Relaxed structures from a DFT study of Co(iPr-dad) adsorbed on Co/Si-terminated CoSi(100)

They can include metastable forms and reference structures, such as a clean host or a free molecule. Learned potentials proposed many of the starting structures, and made any amorphous part.

A slab (C8Co65H16N2Si64), relaxed in rev-vdW-DF2 with the first 64 atoms held:
155
Lattice="12.4992 0 0 0 12.4992 0 0 0 25" pbc="T T F"
Co 0 2.219 6
Co 6.25 2.219 6
Co 3.125 5.344 6
Co 9.374 5.344 6
Co 0 8.469 6
Co 6.25 8.469 6
Co 3.125 11.594 6
Co 9.374 11.594 6
Si 0.983 0 6.055
Si 7.232 0 6.055
Si 4.107 3.125 6.055
Si 10.357 3.125 6.055
Si 0.983 6.25 6.055
Si 7.232 6.25 6.055
Si 4.107 9.374 6.055
Si 10.357 9.374 6.055
Si 4.687 0.58 6.874
Si 10.937 0.58 6.874
Co 2.468 1.562 6.929
Co 8.718 1.562 6.929
Si 1.562 3.704 6.874
Si 7.812 3.704 6.874
Co 5.593 4.687 6.929
Co 11.842 4.687 6.929
Si 4.687 6.829 6.874
Si 10.937 6.829 6.874
Co 2.468 7.812 6.929
Co 8.718 7.812 6.929
Si 1.562 9.954 6.874
Si 7.812 9.954 6.874
Co 5.593 10.937 6.929
Co 11.842 10.937 6.929
Co 4.687 2.468 8.21
Co 10.937 2.468 8.21
Co 1.562 5.593 8.21
Co 7.812 5.593 8.21
Co 4.687 8.718 8.21
Co 10.937 8.718 8.21
Co 1.562 11.842 8.21
Co 7.812 11.842 8.21
Si 0.58 1.562 8.264
Si 6.829 1.562 8.264
Si 3.704 4.687 8.264
Si 9.954 4.687 8.264
Si 0.58 7.812 8.264
Si 6.829 7.812 8.264
Si 3.704 10.937 8.264
Si 9.954 10.937 8.264
Co 5.344 0 9.139
Co 11.594 0 9.139
Si 3.125 0.983 9.084
Si 9.374 0.983 9.084
Co 2.219 3.125 9.139
Co 8.469 3.125 9.139
Si 0 4.107 9.084
Si 6.25 4.107 9.084
Co 5.344 6.25 9.139
Co 11.594 6.25 9.139
Si 3.125 7.232 9.084
Si 9.374 7.232 9.084
Co 2.219 9.374 9.139
Co 8.469 9.374 9.139
Si 0 10.357 9.084
Si 6.25 10.357 9.084
Co 0.019 2.22 10.424
Co 6.284 2.218 10.412
Co 3.14 5.338 10.434
Co 9.385 5.338 10.429
Co 0.006 8.472 10.427
Co 6.253 8.453 10.432
Co 3.135 11.604 10.427
Co 9.386 11.587 10.425
Si 0.985 0.02 10.507
Si 4.127 3.105 10.456
Si 10.366 3.117 10.498
Si 0.981 6.266 10.479
Si 7.234 6.25 10.492
Si 4.107 9.37 10.49
Si 10.349 9.375 10.495
Si 7.238 12.488 10.492
Si 4.702 0.557 11.299
Si 10.952 0.574 11.303
Co 8.753 1.522 11.307
Si 1.561 3.697 11.316
Si 7.848 3.684 11.294
Co 5.633 4.668 11.312
Co 11.851 4.666 11.308
Si 4.697 6.808 11.349
Si 10.933 6.823 11.302
Co 2.476 7.812 11.305
Co 8.718 7.78 11.323
Si 7.806 9.928 11.306
Si 1.555 9.973 11.291
Co 5.604 10.903 11.307
Co 11.85 10.92 11.309
Co 2.472 1.589 11.358
Co 4.763 2.459 12.554
Co 11.021 2.49 12.63
Si 3.735 4.593 12.627
Co 1.549 5.598 12.588
Co 7.84 5.594 12.618
Co 4.702 8.713 12.614
Co 10.967 8.742 12.612
Co 7.858 11.841 12.612
Co 1.608 11.892 12.625
Si 6.884 1.517 12.84
Si 0.59 7.82 12.834
Si 0.664 1.575 12.937
Si 9.982 4.678 12.853
Si 6.8 7.716 12.893
Si 3.738 10.932 12.854
Si 9.979 10.911 12.865
Co 8.499 3.049 13.396
Si 6.401 3.969 13.442
Co 11.572 6.215 13.416
Co 8.425 9.301 13.41
Co 2.173 9.399 13.402
Co 5.346 12.444 13.408
Co 11.593 12.465 13.404
Si 9.487 0.932 13.471
Si 3.232 0.952 13.488
Si 0.065 4.098 13.463
Si 9.457 7.189 13.474
Si 3.081 7.332 13.51
Si 0.073 10.347 13.471
Si 6.32 10.3 13.467
Co 2.291 3.102 13.632
Co 5.344 6.007 13.637
Co 3.191 5.42 14.577
N 2.703 3.739 15.466
N 4.83 5.519 15.542
H 4.906 8.355 15.648
H 7.131 7.139 15.867
C 3.974 3.306 15.952
H 0.708 4.032 15.964
C 5.019 4.164 15.971
H 1.162 1.575 16.124
H 4.097 2.265 16.273
H 5.991 3.867 16.382
C 1.612 3.674 16.489
H 3.473 7.739 16.509
C 4.57 7.819 16.548
C 5.228 6.452 16.655
C 6.751 6.587 16.74
H 7.259 5.612 16.768
C 1.347 2.249 16.973
H 2.035 5.659 17.276
H 4.841 8.421 17.428
H 2.192 1.856 17.559
H 0.459 2.238 17.622
C 1.892 4.632 17.648
H 4.866 5.97 17.583
H 7.027 7.14 17.65
H 2.796 4.333 18.2
H 1.045 4.633 18.349

A slab (C8Co65H16N2Si64, net moment 1.4 μB), relaxed in rev-vdW-DF2 with the first 64 atoms held:
155
Lattice="12.4992 0 0 0 12.4992 0 0 0 25" pbc="T T F"
Co 0 2.219 6
Co 6.25 2.219 6
Co 3.125 5.344 6
Co 9.374 5.344 6
Co 0 8.469 6
Co 6.25 8.469 6
Co 3.125 11.594 6
Co 9.374 11.594 6
Si 0.983 0 6.055
Si 7.232 0 6.055
Si 4.107 3.125 6.055
Si 10.357 3.125 6.055
Si 0.983 6.25 6.055
Si 7.232 6.25 6.055
Si 4.107 9.374 6.055
Si 10.357 9.374 6.055
Si 4.687 0.58 6.874
Si 10.937 0.58 6.874
Co 2.468 1.562 6.929
Co 8.718 1.562 6.929
Si 1.562 3.704 6.874
Si 7.812 3.704 6.874
Co 5.593 4.687 6.929
Co 11.842 4.687 6.929
Si 4.687 6.829 6.874
Si 10.937 6.829 6.874
Co 2.468 7.812 6.929
Co 8.718 7.812 6.929
Si 1.562 9.954 6.874
Si 7.812 9.954 6.874
Co 5.593 10.937 6.929
Co 11.842 10.937 6.929
Co 4.687 2.468 8.21
Co 10.937 2.468 8.21
Co 1.562 5.593 8.21
Co 7.812 5.593 8.21
Co 4.687 8.718 8.21
Co 10.937 8.718 8.21
Co 1.562 11.842 8.21
Co 7.812 11.842 8.21
Si 0.58 1.562 8.264
Si 6.829 1.562 8.264
Si 3.704 4.687 8.264
Si 9.954 4.687 8.264
Si 0.58 7.812 8.264
Si 6.829 7.812 8.264
Si 3.704 10.937 8.264
Si 9.954 10.937 8.264
Co 5.344 0 9.139
Co 11.594 0 9.139
Si 3.125 0.983 9.084
Si 9.374 0.983 9.084
Co 2.219 3.125 9.139
Co 8.469 3.125 9.139
Si 0 4.107 9.084
Si 6.25 4.107 9.084
Co 5.344 6.25 9.139
Co 11.594 6.25 9.139
Si 3.125 7.232 9.084
Si 9.374 7.232 9.084
Co 2.219 9.374 9.139
Co 8.469 9.374 9.139
Si 0 10.357 9.084
Si 6.25 10.357 9.084
Co 0.03 2.211 10.421
Co 6.257 2.215 10.427
Co 3.125 5.335 10.428
Co 9.385 5.347 10.424
Co 0.009 8.477 10.425
Co 6.262 8.469 10.429
Co 3.155 11.586 10.415
Co 9.391 11.595 10.427
Si 4.102 3.127 10.494
Si 10.361 3.147 10.464
Si 0.976 6.243 10.5
Si 7.228 6.25 10.491
Si 4.113 9.371 10.496
Si 10.358 9.384 10.501
Si 1.001 12.483 10.463
Si 7.241 12.494 10.497
Si 4.695 0.569 11.305
Si 10.96 0.556 11.286
Co 2.502 1.527 11.3
Co 8.718 1.545 11.347
Si 1.546 3.688 11.338
Si 7.819 3.699 11.309
Co 5.597 4.663 11.314
Co 11.854 4.68 11.332
Si 4.686 6.814 11.305
Si 10.935 6.838 11.295
Co 2.48 7.772 11.309
Co 8.726 7.797 11.307
Si 1.582 9.93 11.29
Si 7.822 9.957 11.309
Co 5.625 10.916 11.313
Co 11.846 10.953 11.355
Co 10.91 2.425 12.511
Co 4.716 2.493 12.617
Co 1.594 5.603 12.629
Co 7.844 5.618 12.606
Co 4.733 8.737 12.613
Co 10.976 8.752 12.625
Co 1.631 11.83 12.568
Co 7.895 11.882 12.64
Si 0.621 1.472 12.687
Si 6.832 1.577 12.779
Si 9.969 4.681 12.811
Si 6.854 7.799 12.848
Si 3.702 4.648 12.861
Si 0.612 7.795 12.861
Si 3.754 10.925 12.856
Si 10.016 10.917 12.892
Co 5.322 6.197 13.414
Co 11.54 6.259 13.405
Co 2.23 9.319 13.393
Co 8.452 9.34 13.417
Co 5.349 12.462 13.414
Si 3.221 0.935 13.487
Si 9.496 0.889 13.491
Co 2.164 3.032 13.46
Co 8.45 3.115 13.495
Si 6.328 4.083 13.482
Si 3.213 7.188 13.477
Si 9.438 7.215 13.464
Si 0.114 10.279 13.453
Si 6.349 10.338 13.475
Si 0.042 4.208 13.616
Co 11.644 12.419 13.62
Co 12.234 2.259 14.594
N 9.158 1.795 15.02
H 7.252 1.045 15.356
N 11.991 0.421 15.499
H 1.171 11.709 15.477
C 10.367 2.276 15.671
C 8.106 1.333 15.998
H 8.879 11.795 16.076
C 11.4 1.449 16.192
H 10.193 3.185 16.255
H 7.406 3.363 16.35
C 0.531 12.148 16.255
H 11.735 10.399 16.36
H 1.809 1.381 16.602
C 8.548 0.089 16.764
C 7.65 2.456 16.923
C 12.351 11.021 17.029
C 1.436 0.5 17.148
H 11.856 1.753 17.142
H 7.699 12.199 17.346
H 2.303 12.389 17.441
H 9.366 0.312 17.465
H 6.746 2.139 17.463
H 0.608 10.375 17.5
H 8.415 2.705 17.674
H 11.7 11.427 17.82
H 0.946 0.834 18.075

A slab (C8Co65H16N2Si64, net moment 0.8 μB), relaxed in rev-vdW-DF2 with the first 64 atoms held:
155
Lattice="12.4992 0 0 0 12.4992 0 0 0 25" pbc="T T F"
Co 0 2.219 6
Co 6.25 2.219 6
Co 3.125 5.344 6
Co 9.374 5.344 6
Co 0 8.469 6
Co 6.25 8.469 6
Co 3.125 11.594 6
Co 9.374 11.594 6
Si 0.983 0 6.055
Si 7.232 0 6.055
Si 4.107 3.125 6.055
Si 10.357 3.125 6.055
Si 0.983 6.25 6.055
Si 7.232 6.25 6.055
Si 4.107 9.374 6.055
Si 10.357 9.374 6.055
Si 4.687 0.58 6.874
Si 10.937 0.58 6.874
Co 2.468 1.562 6.929
Co 8.718 1.562 6.929
Si 1.562 3.704 6.874
Si 7.812 3.704 6.874
Co 5.593 4.687 6.929
Co 11.842 4.687 6.929
Si 4.687 6.829 6.874
Si 10.937 6.829 6.874
Co 2.468 7.812 6.929
Co 8.718 7.812 6.929
Si 1.562 9.954 6.874
Si 7.812 9.954 6.874
Co 5.593 10.937 6.929
Co 11.842 10.937 6.929
Co 4.687 2.468 8.21
Co 10.937 2.468 8.21
Co 1.562 5.593 8.21
Co 7.812 5.593 8.21
Co 4.687 8.718 8.21
Co 10.937 8.718 8.21
Co 1.562 11.842 8.21
Co 7.812 11.842 8.21
Si 0.58 1.562 8.264
Si 6.829 1.562 8.264
Si 3.704 4.687 8.264
Si 9.954 4.687 8.264
Si 0.58 7.812 8.264
Si 6.829 7.812 8.264
Si 3.704 10.937 8.264
Si 9.954 10.937 8.264
Co 5.344 0 9.139
Co 11.594 0 9.139
Si 3.125 0.983 9.084
Si 9.374 0.983 9.084
Co 2.219 3.125 9.139
Co 8.469 3.125 9.139
Si 0 4.107 9.084
Si 6.25 4.107 9.084
Co 5.344 6.25 9.139
Co 11.594 6.25 9.139
Si 3.125 7.232 9.084
Si 9.374 7.232 9.084
Co 2.219 9.374 9.139
Co 8.469 9.374 9.139
Si 0 10.357 9.084
Si 6.25 10.357 9.084
Co 0.021 2.211 10.431
Co 6.257 2.213 10.424
Co 3.127 5.335 10.427
Co 9.381 5.347 10.426
Co 0.01 8.475 10.424
Co 6.264 8.473 10.427
Co 3.156 11.587 10.416
Co 9.392 11.597 10.425
Si 4.107 3.12 10.493
Si 10.357 3.133 10.476
Si 0.98 6.244 10.495
Si 7.226 6.261 10.491
Si 4.114 9.373 10.494
Si 10.36 9.385 10.504
Si 0.997 12.482 10.466
Si 7.237 12.497 10.505
Si 10.942 0.549 11.317
Si 4.701 0.569 11.31
Co 2.5 1.528 11.301
Co 8.705 1.546 11.318
Si 1.561 3.688 11.329
Si 7.799 3.718 11.28
Co 5.59 4.667 11.306
Co 11.862 4.664 11.322
Si 4.684 6.82 11.301
Si 10.94 6.832 11.298
Co 2.481 7.777 11.307
Co 8.731 7.799 11.305
Si 1.579 9.928 11.295
Si 7.829 9.957 11.306
Co 5.626 10.915 11.315
Co 11.856 10.941 11.339
Co 10.903 2.422 12.541
Co 4.721 2.49 12.621
Co 1.597 5.611 12.621
Co 7.846 5.65 12.608
Co 4.736 8.737 12.612
Co 10.991 8.747 12.623
Co 1.641 11.827 12.569
Co 7.895 11.877 12.643
Si 0.632 1.479 12.7
Si 9.974 4.685 12.798
Si 3.753 10.919 12.848
Si 6.853 1.561 12.865
Si 3.701 4.648 12.852
Si 0.614 7.792 12.873
Si 6.859 7.811 12.863
Si 10.027 10.953 12.899
Co 8.426 3.143 13.359
Co 5.318 6.2 13.404
Co 11.566 6.216 13.404
Co 2.23 9.316 13.401
Co 8.473 9.344 13.405
Co 5.348 12.449 13.42
Si 3.225 0.934 13.482
Co 2.172 3.04 13.464
Si 0.074 4.127 13.538
Si 6.33 4.09 13.454
Si 3.21 7.188 13.471
Si 9.46 7.218 13.463
Si 0.121 10.298 13.47
Si 6.361 10.328 13.471
Si 9.382 1.006 13.561
Co 11.698 12.409 13.557
Co 12.253 2.182 14.675
N 11.329 0.532 15.302
C 9.923 0.944 15.483
H 11.241 5.048 15.56
H 1.391 12.026 15.777
N 10.964 3.029 15.908
H 9.298 0.214 16.027
C 9.892 2.296 16.047
H 11.96 10.384 16.152
H 1.23 1.22 16.305
C 11.027 4.4 16.446
H 8.902 4.899 16.375
C 0.94 0.176 16.542
H 8.982 2.676 16.528
C 11.924 0.017 16.572
H 10.411 10.95 16.821
H 0.646 4.163 16.865
C 11.503 11.08 16.873
C 9.745 4.918 17.083
H 11.523 0.672 17.371
C 12.232 4.495 17.381
H 9.9 5.964 17.384
H 1.373 12.423 17.522
H 12.378 5.535 17.709
H 11.834 10.797 17.884
H 9.47 4.346 17.984
H 12.082 3.863 18.27

A slab (C8Co65H16N2Si64, net moment 1.6 μB), relaxed in rev-vdW-DF2 with the first 64 atoms held:
155
Lattice="12.4992 0 0 0 12.4992 0 0 0 25" pbc="T T F"
Co 0 2.219 6
Co 6.25 2.219 6
Co 3.125 5.344 6
Co 9.374 5.344 6
Co 0 8.469 6
Co 6.25 8.469 6
Co 3.125 11.594 6
Co 9.374 11.594 6
Si 0.983 0 6.055
Si 7.232 0 6.055
Si 4.107 3.125 6.055
Si 10.357 3.125 6.055
Si 0.983 6.25 6.055
Si 7.232 6.25 6.055
Si 4.107 9.374 6.055
Si 10.357 9.374 6.055
Si 4.687 0.58 6.874
Si 10.937 0.58 6.874
Co 2.468 1.562 6.929
Co 8.718 1.562 6.929
Si 1.562 3.704 6.874
Si 7.812 3.704 6.874
Co 5.593 4.687 6.929
Co 11.842 4.687 6.929
Si 4.687 6.829 6.874
Si 10.937 6.829 6.874
Co 2.468 7.812 6.929
Co 8.718 7.812 6.929
Si 1.562 9.954 6.874
Si 7.812 9.954 6.874
Co 5.593 10.937 6.929
Co 11.842 10.937 6.929
Co 4.687 2.468 8.21
Co 10.937 2.468 8.21
Co 1.562 5.593 8.21
Co 7.812 5.593 8.21
Co 4.687 8.718 8.21
Co 10.937 8.718 8.21
Co 1.562 11.842 8.21
Co 7.812 11.842 8.21
Si 0.58 1.562 8.264
Si 6.829 1.562 8.264
Si 3.704 4.687 8.264
Si 9.954 4.687 8.264
Si 0.58 7.812 8.264
Si 6.829 7.812 8.264
Si 3.704 10.937 8.264
Si 9.954 10.937 8.264
Co 5.344 0 9.139
Co 11.594 0 9.139
Si 3.125 0.983 9.084
Si 9.374 0.983 9.084
Co 2.219 3.125 9.139
Co 8.469 3.125 9.139
Si 0 4.107 9.084
Si 6.25 4.107 9.084
Co 5.344 6.25 9.139
Co 11.594 6.25 9.139
Si 3.125 7.232 9.084
Si 9.374 7.232 9.084
Co 2.219 9.374 9.139
Co 8.469 9.374 9.139
Si 0 10.357 9.084
Si 6.25 10.357 9.084
Co 0.006 2.22 10.425
Co 6.262 2.209 10.427
Co 3.136 5.347 10.426
Co 9.381 5.34 10.428
Co 0.009 8.468 10.421
Co 6.269 8.47 10.424
Co 3.15 11.597 10.421
Co 9.391 11.59 10.431
Si 0.984 0.009 10.466
Si 4.11 3.116 10.491
Si 10.351 3.124 10.493
Si 7.233 6.245 10.497
Si 0.982 6.254 10.492
Si 4.116 9.375 10.483
Si 10.361 9.374 10.509
Si 7.237 12.497 10.494
Si 4.71 0.556 11.331
Si 10.947 0.566 11.306
Co 8.731 1.528 11.322
Co 2.48 1.551 11.309
Si 1.567 3.713 11.295
Si 7.812 3.685 11.307
Co 5.605 4.654 11.311
Co 11.85 4.669 11.303
Si 4.701 6.818 11.301
Si 10.939 6.827 11.305
Co 2.481 7.798 11.317
Co 8.74 7.781 11.312
Si 1.563 9.94 11.296
Si 7.829 9.942 11.306
Co 5.622 10.923 11.32
Co 11.867 10.905 11.336
Co 4.711 2.45 12.608
Co 10.972 2.494 12.611
Co 1.607 5.633 12.613
Co 7.85 5.604 12.618
Co 4.736 8.736 12.597
Co 11.011 8.745 12.639
Co 1.622 11.869 12.555
Co 7.862 11.86 12.621
Si 0.599 1.576 12.788
Si 3.739 4.662 12.844
Si 3.742 10.928 12.775
Si 6.819 1.502 12.854
Si 9.973 4.67 12.851
Si 0.625 7.801 12.862
Si 6.866 7.794 12.855
Si 10 10.926 12.865
Co 2.19 3.108 13.398
Co 8.443 3.057 13.409
Si 0.078 4.09 13.449
Co 5.341 6.193 13.406
Co 11.582 6.205 13.406
Co 2.26 9.321 13.429
Co 8.48 9.319 13.406
Co 11.618 12.461 13.417
Si 9.48 0.938 13.477
Si 3.155 0.967 13.53
Si 6.323 4.046 13.469
Si 3.23 7.179 13.458
Si 9.476 7.196 13.476
Si 0.132 10.342 13.546
Si 6.369 10.285 13.483
Co 5.322 12.345 13.568
Co 2.037 11.168 14.845
N 3.033 0.418 15.264
H 2.269 3.153 15.427
C 4.438 12.459 15.431
H 0.435 1.402 15.696
H 5.109 0.71 15.886
H 2.956 8.417 15.902
H 3.913 2.858 16.098
N 3.369 10.428 16.058
C 4.455 11.163 16.07
C 2.842 2.692 16.277
C 2.491 1.211 16.406
H 5.392 8.519 16.423
H 5.383 10.81 16.534
C 0.987 1.003 16.562
C 3.306 9.102 16.699
H 0.74 12.431 16.663
H 2.537 3.252 17.174
C 4.635 8.571 17.221
H 2.993 0.806 17.304
H 1.271 9.486 17.352
H 0.623 1.519 17.464
H 4.484 7.551 17.602
C 2.224 9.137 17.778
H 5.031 9.18 18.05
H 2.067 8.133 18.197
H 2.511 9.817 18.595
